Relaxed structures: Fm-3m SrSe(100) on I4/mmm Ba2HfS4(001)

5 cells of SrSe(100) on 4 of Ba2HfS4(001), with [031] along [010]; the film is strained by −0.4% and −0.4% in the plane and +0.4% along its normal. The learned potential PET-MAD placed the film on the substrate, for up to three pairs of terminations. DFT then relaxed up to 6 Å on each side of the interface, with the rest of the substrate held and the rest of the film rigid, and the same atoms of each slab alone.

The interface (24 Ba, 12 Hf, 48 S, 30 Se and 30 Sr atoms), relaxed in r2SCAN+rVV10:
144
Lattice="9.8442 0 0 0 9.8442 0 0 0 53.76" pbc="T T F"
S 4.919 4.919 7.136
S 9.841 4.919 7.136
S 4.919 9.841 7.136
S 9.841 9.841 7.136
Ba 2.464 2.459 7.555
Ba 7.386 2.459 7.555
Ba 2.464 7.381 7.555
Ba 7.386 7.381 7.555
S 0.004 2.459 9.696
S 4.926 2.459 9.696
Hf 0.001 4.92 9.655
S 2.462 4.919 9.695
Hf 4.923 4.92 9.655
S 7.384 4.919 9.695
S 0.004 7.381 9.696
S 4.926 7.381 9.696
Hf 0.001 9.842 9.655
S 2.462 9.841 9.695
Hf 4.923 9.842 9.655
S 7.384 9.841 9.695
Ba 2.461 2.461 11.93
Ba 7.383 2.461 11.93
Ba 2.461 7.383 11.93
Ba 7.383 7.383 11.93
S 0 0 12.248
S 4.922 0 12.248
S 0 4.922 12.248
S 4.922 4.922 12.248
S 2.461 2.461 15.004
S 7.383 2.461 15.004
S 2.461 7.383 15.004
S 7.383 7.383 15.004
Ba 0 0 15.323
Ba 4.922 0 15.323
Ba 0 4.922 15.323
Ba 4.922 4.922 15.323
S 2.461 0 17.561
S 7.383 0 17.561
S 0 2.461 17.561
Hf 2.461 2.461 17.561
S 4.922 2.461 17.561
Hf 7.383 2.461 17.561
S 2.461 4.922 17.561
S 7.383 4.922 17.561
S 0 7.383 17.561
Hf 2.461 7.383 17.561
S 4.922 7.383 17.561
Hf 7.383 7.383 17.561
Ba 0 0 19.798
Ba 4.922 0 19.798
Ba 0 4.922 19.798
Ba 4.922 4.922 19.798
S 2.461 2.461 20.117
S 7.383 2.461 20.117
S 2.461 7.383 20.117
S 7.383 7.383 20.117
S 0 0 22.873
S 4.922 0 22.873
S 0 4.922 22.873
S 4.922 4.922 22.873
Ba 2.461 2.461 23.191
Ba 7.383 2.461 23.191
Ba 2.461 7.383 23.191
Ba 7.383 7.383 23.191
S 7.342 0.049 25.374
Hf 9.796 0.034 25.448
S 7.426 4.903 25.358
Hf 0.019 4.978 25.434
S 0.002 7.43 25.356
S 4.911 7.35 25.365
S 2.42 0.055 25.502
S 4.893 2.435 25.492
S 0.036 2.507 25.499
Hf 4.97 4.915 25.458
S 2.496 4.96 25.48
Hf 4.894 9.808 25.481
Ba 7.445 2.451 27.64
Ba 2.484 2.66 27.592
Ba 7.365 7.34 27.604
Ba 2.323 7.529 27.659
S 5.212 4.817 27.977
S 0.061 5.154 27.971
S 4.863 9.526 27.982
S 9.581 9.842 27.976
Se 7.388 7.152 30.93
Sr 8.516 0.174 30.961
Se 9.301 3.072 30.971
Sr 6.235 4.286 30.993
Se 3.298 5.141 31.015
Sr 0.409 5.984 30.965
Sr 4.533 8.264 30.98
Se 1.605 8.984 30.997
Se 5.486 1.363 31.057
Sr 2.467 2.144 31.338
Se 8.407 0.205 34.116
Sr 5.472 1.236 34.145
Sr 9.305 3.17 34.124
Se 6.377 4.212 34.125
Sr 3.425 5.191 34.131
Se 0.46 6.106 34.123
Sr 7.39 7.131 34.131
Se 4.464 8.13 34.113
Sr 1.495 9.027 34.136
Se 2.457 2.185 34.236
Sr 8.371 0.23 37.264
Se 5.418 1.214 37.264
Sr 2.464 2.199 37.264
Se 9.355 3.183 37.264
Sr 6.402 4.168 37.264
Se 3.449 5.152 37.264
Sr 0.496 6.136 37.264
Se 7.387 7.121 37.264
Sr 4.433 8.105 37.264
Se 1.48 9.09 37.264
Se 8.371 0.23 40.401
Sr 5.418 1.214 40.401
Se 2.464 2.199 40.401
Sr 9.355 3.183 40.401
Se 6.402 4.168 40.401
Sr 3.449 5.152 40.401
Se 0.496 6.136 40.401
Sr 7.387 7.121 40.401
Se 4.433 8.105 40.401
Sr 1.48 9.09 40.401
Sr 8.377 0.232 43.54
Se 5.42 1.216 43.515
Sr 2.471 2.201 43.54
Se 9.358 3.185 43.515
Sr 6.409 4.17 43.54
Se 3.452 5.153 43.515
Sr 0.502 6.139 43.54
Se 7.389 7.122 43.515
Sr 4.44 8.108 43.54
Se 1.483 9.091 43.515
Sr 5.421 1.215 46.58
Sr 9.359 3.184 46.58
Sr 3.453 5.153 46.58
Sr 7.39 7.122 46.58
Sr 1.484 9.09 46.58
Se 8.374 0.231 46.664
Se 2.468 2.2 46.664
Se 6.405 4.169 46.664
Se 0.499 6.138 46.664
Se 4.436 8.107 46.664

The strained slab of Fm-3m SrSe(100) alone (30 Se and 30 Sr atoms), relaxed in r2SCAN+rVV10:
60
Lattice="9.8442 0 0 0 9.8442 0 0 0 28.8" pbc="T T F"
Se 5.426 1.222 6.57
Se 9.362 3.192 6.57
Se 3.457 5.161 6.57
Se 7.394 7.13 6.572
Se 1.487 9.098 6.57
Sr 8.379 0.238 6.653
Sr 2.473 2.206 6.653
Sr 6.41 4.176 6.653
Sr 0.503 6.144 6.653
Sr 4.442 8.113 6.652
Se 8.376 0.239 9.717
Sr 5.425 1.222 9.691
Se 2.47 2.207 9.716
Sr 9.363 3.191 9.69
Se 6.408 4.176 9.717
Sr 3.456 5.159 9.691
Se 0.501 6.145 9.717
Sr 7.394 7.128 9.69
Se 4.439 8.114 9.717
Sr 1.487 9.097 9.69
Sr 8.375 0.238 12.83
Se 5.422 1.222 12.83
Sr 2.469 2.207 12.83
Se 9.36 3.191 12.83
Sr 6.407 4.176 12.83
Se 3.453 5.16 12.83
Sr 0.5 6.145 12.83
Se 7.391 7.129 12.83
Sr 4.438 8.114 12.83
Se 1.484 9.098 12.83
Se 8.375 0.238 15.968
Sr 5.422 1.222 15.968
Se 2.469 2.207 15.968
Sr 9.36 3.191 15.968
Se 6.407 4.176 15.968
Sr 3.453 5.16 15.968
Se 0.5 6.145 15.968
Sr 7.391 7.129 15.968
Se 4.438 8.114 15.968
Sr 1.484 9.098 15.968
Sr 8.382 0.24 19.107
Se 5.425 1.224 19.082
Sr 2.475 2.209 19.107
Se 9.362 3.193 19.082
Sr 6.413 4.178 19.107
Se 3.456 5.162 19.082
Sr 0.506 6.147 19.107
Se 7.393 7.13 19.082
Sr 4.444 8.116 19.107
Se 1.487 9.099 19.082
Sr 5.426 1.223 22.147
Sr 9.363 3.192 22.147
Sr 3.457 5.161 22.147
Sr 7.394 7.13 22.147
Sr 1.488 9.098 22.147
Se 8.379 0.239 22.23
Se 2.472 2.208 22.23
Se 6.41 4.177 22.23
Se 0.503 6.146 22.23
Se 4.441 8.115 22.23
